Relaxed structures: P42/mnm V8N(110) on Fm-3m TiN(100)

1 cell of V8N(110) on 4 of TiN(100), with [001] along [011]; the film is strained by +1.3% and −2.4% in the plane and +0.6% along its normal. The learned potential PET-MAD placed the film on the substrate, for up to three pairs of terminations. DFT then relaxed up to 6 Å on each side of the interface, with the rest of the substrate held and the rest of the film rigid, and the same atoms of each slab alone.

The interface (28 N, 24 Ti and 32 V atoms), relaxed in r2SCAN+rVV10:
84
Lattice="2.9929 0 0 0 11.9716 0 0 0 38.4" pbc="T T F"
N 0.001 0 7.126
N 0.001 2.993 7.126
N 0.001 5.985 7.126
N 0.001 8.978 7.126
Ti 1.496 1.494 7.308
Ti 1.496 4.487 7.308
Ti 1.496 7.48 7.308
Ti 1.496 10.473 7.308
N 1.496 1.495 9.289
Ti 2.991 2.991 9.309
N 1.496 4.488 9.289
Ti 2.991 5.984 9.309
N 1.496 7.48 9.289
Ti 2.991 8.977 9.309
N 1.496 10.473 9.289
Ti 2.991 11.97 9.309
Ti 1.494 1.496 11.389
N 2.992 2.992 11.419
Ti 1.494 4.489 11.389
N 2.992 5.984 11.419
Ti 1.494 7.482 11.389
N 2.992 8.977 11.419
Ti 1.494 10.475 11.389
N 2.992 11.97 11.419
Ti 2.991 0.005 13.522
N 1.495 1.496 13.521
Ti 2.991 2.986 13.522
N 1.495 4.487 13.507
Ti 2.991 5.983 13.518
N 1.495 7.482 13.483
Ti 2.992 8.98 13.518
N 1.495 10.477 13.507
N 2.992 2.994 15.631
Ti 1.495 4.485 15.645
N 2.992 5.982 15.627
Ti 1.495 7.482 15.567
N 2.992 8.981 15.627
Ti 1.495 10.479 15.645
N 2.992 11.97 15.631
Ti 1.495 1.496 15.681
N 1.496 1.496 17.746
Ti 2.992 3.001 17.733
N 1.496 4.509 17.701
Ti 2.992 6.066 17.681
N 1.495 7.482 17.692
Ti 2.992 8.898 17.681
N 1.496 10.455 17.7
Ti 2.992 11.963 17.733
V 1.496 4.512 19.649
V 1.496 10.452 19.648
V 1.496 1.496 19.724
V 0.002 5.982 20.856
V 0.003 8.981 20.855
V 0.001 3.023 21.03
V 0.001 11.94 21.03
V 1.501 7.481 22.155
V 1.5 4.554 22.446
V 1.499 10.408 22.444
V 1.5 1.496 22.634
N 0.003 1.495 24.031
V 0.004 3.39 24.045
V 0.004 6.126 24.03
V 0.004 8.836 24.029
V 0.003 11.572 24.043
N 1.5 7.481 24.065
V 1.5 1.495 25.418
V 1.501 4.55 25.64
V 1.5 10.411 25.637
V 1.5 7.48 25.966
V 0.005 3.022 27.032
V 0.004 11.935 27.03
V 0.005 5.936 27.179
V 0.005 9.024 27.177
V 1.501 1.491 28.309
V 1.499 4.442 28.582
V 1.5 10.513 28.583
V 1.501 7.482 28.759
V 2.991 0.208 30.027
V 2.99 2.777 30.026
N 0.004 7.478 30.114
V 0.005 5.53 30.203
V 0.005 9.426 30.204
N 1.492 1.493 30.365
V 1.502 7.472 31.312

The strained slab of P42/mnm V8N(110) alone (4 N and 32 V atoms), relaxed in r2SCAN+rVV10:
36
Lattice="2.9929 0 0 0 11.9716 0 0 0 25.6" pbc="T T F"
V 1.503 4.369 7.002
V 1.504 10.584 7
V 1.503 1.489 7.191
V 0.007 5.941 8.112
V 0.007 9.016 8.111
V 0.007 3.036 8.4
V 0.007 11.921 8.4
V 1.504 7.479 9.42
V 1.503 4.574 9.75
V 1.503 10.384 9.749
V 1.503 1.494 9.963
N 0.007 1.494 11.349
V 0.007 6.127 11.315
N 1.503 7.479 11.35
V 0.007 8.832 11.314
V 0.007 3.394 11.363
V 0.006 11.565 11.362
V 1.503 1.494 12.72
V 1.504 4.549 12.942
V 1.503 10.409 12.938
V 1.504 7.479 13.268
V 0.008 3.021 14.335
V 0.008 11.934 14.332
V 0.008 5.935 14.481
V 0.008 9.023 14.479
V 1.504 1.49 15.611
V 1.502 4.441 15.885
V 1.504 10.512 15.885
V 1.504 7.481 16.06
V 0.001 0.207 17.329
V 0.001 2.775 17.328
N 0.008 7.477 17.416
V 0.008 5.529 17.505
V 0.008 9.425 17.506
N 1.495 1.491 17.667
V 1.506 7.471 18.613

The interface (28 N, 24 Ti and 32 V atoms), relaxed in r2SCAN+rVV10:
84
Lattice="2.9929 0 0 0 11.9716 0 0 0 38.4" pbc="T T F"
N 0.001 0 7.121
N 0.001 2.993 7.121
N 0.001 5.985 7.121
N 0.001 8.978 7.121
Ti 1.496 1.494 7.304
Ti 1.496 4.487 7.304
Ti 1.496 7.48 7.304
Ti 1.496 10.473 7.304
N 1.496 1.495 9.284
Ti 2.991 2.991 9.305
N 1.496 4.488 9.284
Ti 2.991 5.984 9.305
N 1.496 7.48 9.284
Ti 2.991 8.977 9.305
N 1.496 10.473 9.284
Ti 2.991 11.97 9.305
Ti 1.494 1.496 11.385
N 2.992 2.992 11.414
Ti 1.494 4.489 11.385
N 2.992 5.984 11.414
Ti 1.494 7.482 11.385
N 2.992 8.977 11.414
Ti 1.494 10.475 11.385
N 2.992 11.97 11.414
Ti 2.991 0.013 13.51
N 1.495 1.496 13.536
Ti 2.991 2.978 13.51
N 1.495 4.482 13.505
Ti 2.991 5.982 13.519
N 1.495 7.482 13.474
Ti 2.991 8.983 13.519
N 1.495 10.482 13.505
N 2.991 0.003 15.649
N 2.991 2.99 15.649
Ti 1.494 4.476 15.644
N 2.991 5.981 15.606
Ti 1.494 7.481 15.558
N 2.991 8.982 15.606
Ti 1.494 10.487 15.644
Ti 1.495 1.497 15.709
Ti 2.991 6.062 17.639
Ti 2.991 8.903 17.639
N 1.495 4.534 17.685
N 1.495 7.482 17.709
N 1.495 10.43 17.685
N 1.495 1.496 17.761
Ti 2.991 3.027 17.788
Ti 2.991 11.938 17.788
V 1.494 4.658 19.638
V 1.495 10.307 19.638
V 1.495 1.496 19.715
N 1.494 7.482 20.91
V 2.991 3.389 21.016
V 2.991 11.576 21.017
N 2.991 1.497 21.072
V 2.99 6.187 21.139
V 2.99 8.778 21.138
V 1.495 1.497 22.444
V 1.494 4.549 22.651
V 1.494 10.416 22.651
V 1.493 7.482 22.953
V 2.99 3.042 24.066
V 2.99 11.924 24.066
V 2.989 5.947 24.192
V 2.989 9.02 24.191
V 1.493 1.497 25.281
V 1.492 4.429 25.609
V 1.493 10.538 25.609
V 1.491 7.485 25.778
N 2.987 7.483 27.144
V 2.987 0.154 27.229
N 1.491 1.5 27.213
V 2.989 2.845 27.23
V 2.988 5.595 27.184
V 2.989 9.373 27.184
V 1.49 7.487 28.55
V 1.493 4.427 28.77
V 1.493 10.538 28.77
V 1.491 1.494 29.135
V 2.988 3.173 30.202
V 2.987 5.995 30.153
V 2.989 8.97 30.155
V 2.985 11.786 30.204
V 1.487 7.477 31.32

The strained slab of P42/mnm V8N(110) alone (4 N and 32 V atoms), relaxed in r2SCAN+rVV10:
36
Lattice="2.9929 0 0 0 11.9716 0 0 0 25.6" pbc="T T F"
V 1.491 4.403 6.968
V 1.491 10.567 6.97
V 1.491 1.504 7.143
N 1.49 7.487 8.121
N 2.987 1.502 8.345
V 2.987 3.421 8.406
V 2.987 6.183 8.377
V 2.987 8.792 8.379
V 2.988 11.553 8.403
V 1.491 1.501 9.773
V 1.49 4.607 9.979
V 1.491 10.369 9.978
V 1.49 7.488 10.18
V 2.986 3.057 11.387
V 2.987 11.918 11.386
V 2.986 5.97 11.481
V 2.986 9.005 11.481
V 1.49 1.501 12.587
V 1.489 4.433 12.915
V 1.491 10.542 12.915
V 1.488 7.488 13.084
N 2.985 7.487 14.45
V 2.985 0.158 14.535
N 1.488 1.504 14.519
V 2.986 2.848 14.536
V 2.986 5.599 14.49
V 2.986 9.377 14.49
V 1.488 7.49 15.856
V 1.49 4.431 16.076
V 1.491 10.542 16.076
V 1.488 1.498 16.441
V 2.986 3.177 17.508
V 2.984 5.999 17.459
V 2.986 8.973 17.462
V 2.982 11.79 17.51
V 1.485 7.481 18.625

The interface (28 N, 24 Ti and 32 V atoms), relaxed in r2SCAN+rVV10:
84
Lattice="2.9929 0 0 0 11.9716 0 0 0 38.4" pbc="T T F"
N 0.001 0 7.407
N 0.001 2.993 7.407
N 0.001 5.985 7.407
N 0.001 8.978 7.407
Ti 1.496 1.494 7.589
Ti 1.496 4.487 7.589
Ti 1.496 7.48 7.589
Ti 1.496 10.473 7.589
N 1.496 1.495 9.57
Ti 2.991 2.991 9.59
N 1.496 4.488 9.57
Ti 2.991 5.984 9.59
N 1.496 7.48 9.57
Ti 2.991 8.977 9.59
N 1.496 10.473 9.57
Ti 2.991 11.97 9.59
Ti 1.494 1.496 11.67
N 2.992 2.992 11.7
Ti 1.494 4.489 11.67
N 2.992 5.984 11.7
Ti 1.494 7.482 11.67
N 2.992 8.977 11.7
Ti 1.494 10.475 11.67
N 2.992 11.97 11.7
Ti 0 0.003 13.817
N 1.504 1.494 13.813
Ti 0.01 2.974 13.806
N 1.5 4.478 13.781
Ti 2.987 5.985 13.786
N 1.491 7.492 13.767
Ti 2.993 9.007 13.796
N 1.493 10.484 13.813
N 0 5.977 15.816
Ti 1.52 1.496 15.946
N 0.021 2.973 15.938
Ti 1.521 4.436 15.892
Ti 1.471 7.525 15.875
N 2.973 9.01 15.937
Ti 1.496 10.499 15.943
N 0.013 0.011 15.964
Ti 2.939 5.887 17.798
N 1.405 7.452 17.861
Ti 0.03 0.043 18.124
N 1.55 1.534 18.094
Ti 0.097 3.025 18.063
N 1.558 4.459 18.059
Ti 2.929 9.013 18.09
N 1.49 10.512 18.101
V 1.036 7.075 19.674
V 1.605 10.755 20.149
N 0.108 0.167 20.182
V 1.623 1.537 20.177
V 2.042 4.608 20.219
N 2.389 6.456 20.85
V 2.399 8.47 20.936
V 0.486 3.245 21.808
V 0.287 0.323 22.14
V 0.794 6.209 22.117
V 0.683 9.623 22.386
V 1.916 1.847 23.519
V 2.092 4.627 23.523
V 2.1 7.852 23.673
V 1.98 10.871 23.75
V 0.542 6.253 24.797
V 0.508 3.344 25.085
V 0.507 9.207 25.085
V 0.507 0.291 25.306
N 2.004 0.291 26.662
V 2.004 2.191 26.655
V 2.002 4.933 26.692
N 0.505 6.276 26.695
V 2.003 7.62 26.693
V 2.004 10.362 26.656
V 0.507 0.29 28.048
V 0.509 3.364 28.263
V 0.508 9.188 28.264
V 0.506 6.274 28.63
V 2.005 1.784 29.613
V 2.006 10.762 29.613
V 2.003 4.684 29.847
V 2.006 7.863 29.849
V 0.507 0.285 30.949
V 0.505 3.08 31.035
V 0.509 9.461 31.036

The strained slab of P42/mnm V8N(110) alone (4 N and 32 V atoms), relaxed in r2SCAN+rVV10:
36
Lattice="2.9929 0 0 0 11.9716 0 0 0 25.6" pbc="T T F"
V 0.575 6.32 6.977
N 0.575 0.336 7.891
V 2.071 4.375 8.106
V 2.071 8.268 8.105
V 2.072 1.595 8.225
N 2.071 6.322 8.158
V 2.072 11.048 8.225
V 0.575 6.323 9.55
V 0.575 3.294 9.703
V 0.575 9.349 9.703
V 0.576 0.335 9.961
V 2.072 4.765 11.134
V 2.071 7.879 11.133
V 2.073 1.868 11.242
V 2.072 10.776 11.243
V 0.575 6.322 12.353
V 0.577 3.39 12.659
V 0.575 9.253 12.659
V 0.576 0.337 12.879
N 2.073 0.337 14.236
V 2.073 2.237 14.229
V 2.072 10.409 14.229
V 2.07 4.979 14.265
N 0.574 6.323 14.268
V 2.072 7.667 14.266
V 0.576 0.336 15.621
V 0.578 3.41 15.837
V 0.577 9.234 15.837
V 0.575 6.321 16.204
V 2.074 1.83 17.186
V 2.075 10.808 17.187
V 2.072 4.73 17.42
V 2.074 7.91 17.422
V 0.576 0.332 18.523
V 0.574 3.126 18.608
V 0.578 9.508 18.609
